Relaxed structures from a DFT study of these cases:
- Re (P63/mmc)
- pseudomorphic Re on Pt(100)

They can include metastable forms and reference structures, such as a clean host or a free molecule. Learned potentials proposed many of the starting structures, and made any amorphous part.

Whole layers (Pt9Re), relaxed in r2SCAN+rVV10 with the first 2 atoms held:
10
Lattice="2.7759 0 0 0 2.7759 0 0 0 37.7" pbc="T T F"
Pt 0 0 2
Pt 1.388 1.388 3.963
Pt 0 0 5.914
Pt 1.389 1.389 7.876
Pt 0.001 0.001 9.841
Pt 1.39 1.39 11.8
Pt 0.002 0.002 13.767
Pt 1.391 1.391 15.752
Pt 0.003 0.003 17.82
Re 1.391 1.391 19.604

Whole layers (Pt9Re), relaxed in PBEsol with the first 2 atoms held:
10
Lattice="2.7707 0 0 0 2.7707 0 0 0 37.6299" pbc="T T F"
Pt 0 0 1.996
Pt 1.385 1.385 3.955
Pt 0 0 5.902
Pt 1.386 1.386 7.859
Pt 0.001 0.001 9.819
Pt 1.386 1.386 11.773
Pt 0.001 0.001 13.735
Pt 1.387 1.387 15.713
Pt 0.002 0.002 17.77
Re 1.387 1.387 19.553

Whole layers (Pt9Re), relaxed in rev-vdW-DF2 with the first 2 atoms held:
10
Lattice="2.7964 0 0 0 2.7964 0 0 0 37.9786" pbc="T T F"
Pt 0 0 2.015
Pt 1.398 1.398 3.992
Pt 0 0 5.957
Pt 1.399 1.399 7.931
Pt 0.001 0.001 9.91
Pt 1.399 1.399 11.881
Pt 0.001 0.001 13.861
Pt 1.4 1.4 15.858
Pt 0.002 0.002 17.936
Re 1.4 1.4 19.727

Whole layers (Pt9Re), relaxed in RPBE with the first 2 atoms held:
10
Lattice="2.8235 0 0 0 2.8235 0 0 0 38.3462" pbc="T T F"
Pt 0 0 2.034
Pt 1.412 1.412 4.031
Pt 0 0 6.013
Pt 1.412 1.412 8.006
Pt 2.823 2.823 10.003
Pt 1.411 1.411 11.993
Pt 2.823 2.823 13.991
Pt 1.411 1.411 16.006
Pt 2.823 2.823 18.115
Re 1.411 1.411 19.904

Whole layers (Pt9Re2, net moment 1 μB), relaxed in r2SCAN+rVV10 with the first 2 atoms held:
11
Lattice="2.7759 0 0 0 2.7759 0 0 0 37.7" pbc="T T F"
Pt 0 0 2
Pt 1.388 1.388 3.963
Pt 0.001 0.001 5.914
Pt 1.39 1.39 7.878
Pt 0.004 0.004 9.845
Pt 1.392 1.392 11.807
Pt 0.005 0.005 13.77
Pt 1.394 1.394 15.75
Pt 0.006 0.006 17.778
Re 1.394 1.394 19.737
Re 0.006 0.006 21.464

Whole layers (Pt9Re2), relaxed in PBEsol with the first 2 atoms held:
11
Lattice="2.7707 0 0 0 2.7707 0 0 0 37.6299" pbc="T T F"
Pt 0 0 1.996
Pt 1.385 1.385 3.955
Pt 0.001 0.001 5.903
Pt 1.388 1.388 7.861
Pt 0.004 0.004 9.822
Pt 1.39 1.39 11.78
Pt 0.005 0.005 13.739
Pt 1.39 1.39 15.712
Pt 0.004 0.004 17.733
Re 1.389 1.389 19.687
Re 0.004 0.004 21.414

Whole layers (Pt9Re2), relaxed in rev-vdW-DF2 with the first 2 atoms held:
11
Lattice="2.7964 0 0 0 2.7964 0 0 0 37.9786" pbc="T T F"
Pt 0 0 2.015
Pt 1.398 1.398 3.992
Pt 0 0 5.956
Pt 1.399 1.399 7.932
Pt 0.001 0.001 9.911
Pt 1.399 1.399 11.886
Pt 0.002 0.002 13.863
Pt 1.4 1.4 15.854
Pt 0.002 0.002 17.895
Re 1.4 1.4 19.864
Re 0.002 0.002 21.59

Whole layers (Pt9Re2), relaxed in RPBE with the first 2 atoms held:
11
Lattice="2.8235 0 0 0 2.8235 0 0 0 38.3462" pbc="T T F"
Pt 0 0 2.034
Pt 1.412 1.412 4.031
Pt 2.822 2.822 6.013
Pt 1.409 1.409 8.009
Pt 2.819 2.819 10.008
Pt 1.407 1.407 12.004
Pt 2.817 2.817 14
Pt 1.405 1.405 16.011
Pt 2.817 2.817 18.075
Re 1.405 1.405 20.062
Re 2.817 2.817 21.785

Whole layers (Pt9Re3, net moment 0.8 μB), relaxed in r2SCAN+rVV10 with the first 2 atoms held:
12
Lattice="2.7759 0 0 0 2.7759 0 0 0 37.7" pbc="T T F"
Pt 0 0 2
Pt 1.388 1.388 3.963
Pt 0 0 5.915
Pt 1.388 1.388 7.878
Pt 0 0 9.843
Pt 1.388 1.388 11.804
Pt 0 0 13.768
Pt 1.388 1.388 15.751
Pt 0.001 0.001 17.799
Re 1.388 1.388 19.678
Re 0 0 21.618
Re 1.388 1.388 23.408

Whole layers (Pt9Re3), relaxed in PBEsol with the first 2 atoms held:
12
Lattice="2.7707 0 0 0 2.7707 0 0 0 37.6299" pbc="T T F"
Pt 0 0 1.996
Pt 1.385 1.385 3.955
Pt 0 0 5.902
Pt 1.385 1.385 7.861
Pt 2.77 2.77 9.821
Pt 1.385 1.385 11.779
Pt 2.77 2.77 13.739
Pt 1.385 1.385 15.715
Pt 2.77 2.77 17.756
Re 1.385 1.385 19.634
Re 2.77 2.77 21.571
Re 1.385 1.385 23.36

Whole layers (Pt9Re3), relaxed in rev-vdW-DF2 with the first 2 atoms held:
12
Lattice="2.7964 0 0 0 2.7964 0 0 0 37.9786" pbc="T T F"
Pt 0 0 2.015
Pt 1.398 1.398 3.992
Pt 0 0 5.957
Pt 1.398 1.398 7.932
Pt 0 0 9.91
Pt 1.398 1.398 11.885
Pt 0 0 13.863
Pt 1.398 1.398 15.859
Pt 0 0 17.92
Re 1.398 1.398 19.807
Re 0 0 21.749
Re 1.398 1.398 23.541

Whole layers (Pt9Re3), relaxed in RPBE with the first 2 atoms held:
12
Lattice="2.8235 0 0 0 2.8235 0 0 0 38.3462" pbc="T T F"
Pt 0 0 2.034
Pt 1.412 1.412 4.031
Pt 0 0 6.014
Pt 1.412 1.412 8.009
Pt 0 0 10.007
Pt 1.412 1.412 12.002
Pt 0 0 14
Pt 1.412 1.412 16.015
Pt 0 0 18.102
Re 1.412 1.412 19.995
Re 0 0 21.954
Re 1.412 1.412 23.742

Whole layers (Pt9Re), relaxed in r2SCAN+rVV10 with the first 2 atoms held:
10
Lattice="2.7759 0 0 0 2.7759 0 0 0 37.7" pbc="T T F"
Pt 0 0 2
Pt 1.388 1.388 3.963
Pt 0 0 5.91
Pt 1.388 1.388 7.868
Pt 2.776 2.776 9.827
Pt 1.388 1.388 11.793
Pt 2.776 2.776 13.779
Pt 1.388 1.388 15.832
Re 2.776 2.776 17.681
Pt 1.388 1.388 19.486

Whole layers (Pt9Re), relaxed in PBEsol with the first 2 atoms held:
10
Lattice="2.7707 0 0 0 2.7707 0 0 0 37.6299" pbc="T T F"
Pt 0 0 1.996
Pt 1.385 1.385 3.955
Pt 0.001 0.001 5.901
Pt 1.387 1.387 7.856
Pt 0.003 0.003 9.812
Pt 1.389 1.389 11.775
Pt 0.004 0.004 13.755
Pt 1.39 1.39 15.802
Re 0.005 0.005 17.654
Pt 1.391 1.391 19.454

Whole layers (Pt9Re), relaxed in rev-vdW-DF2 with the first 2 atoms held:
10
Lattice="2.7964 0 0 0 2.7964 0 0 0 37.9786" pbc="T T F"
Pt 0 0 2.015
Pt 1.398 1.398 3.992
Pt 0 0 5.954
Pt 1.398 1.398 7.926
Pt 0 0 9.9
Pt 1.398 1.398 11.879
Pt 0 0 13.877
Pt 1.398 1.398 15.943
Re 0 0 17.8
Pt 1.398 1.398 19.613

Whole layers (Pt9Re), relaxed in RPBE with the first 2 atoms held:
10
Lattice="2.8235 0 0 0 2.8235 0 0 0 38.3462" pbc="T T F"
Pt 0 0 2.034
Pt 1.412 1.412 4.031
Pt 0 0 6.011
Pt 1.412 1.412 8.002
Pt 0 0 9.995
Pt 1.412 1.412 11.994
Pt 0 0 14.012
Pt 1.412 1.412 16.103
Re 0 0 17.966
Pt 1.412 1.412 19.785
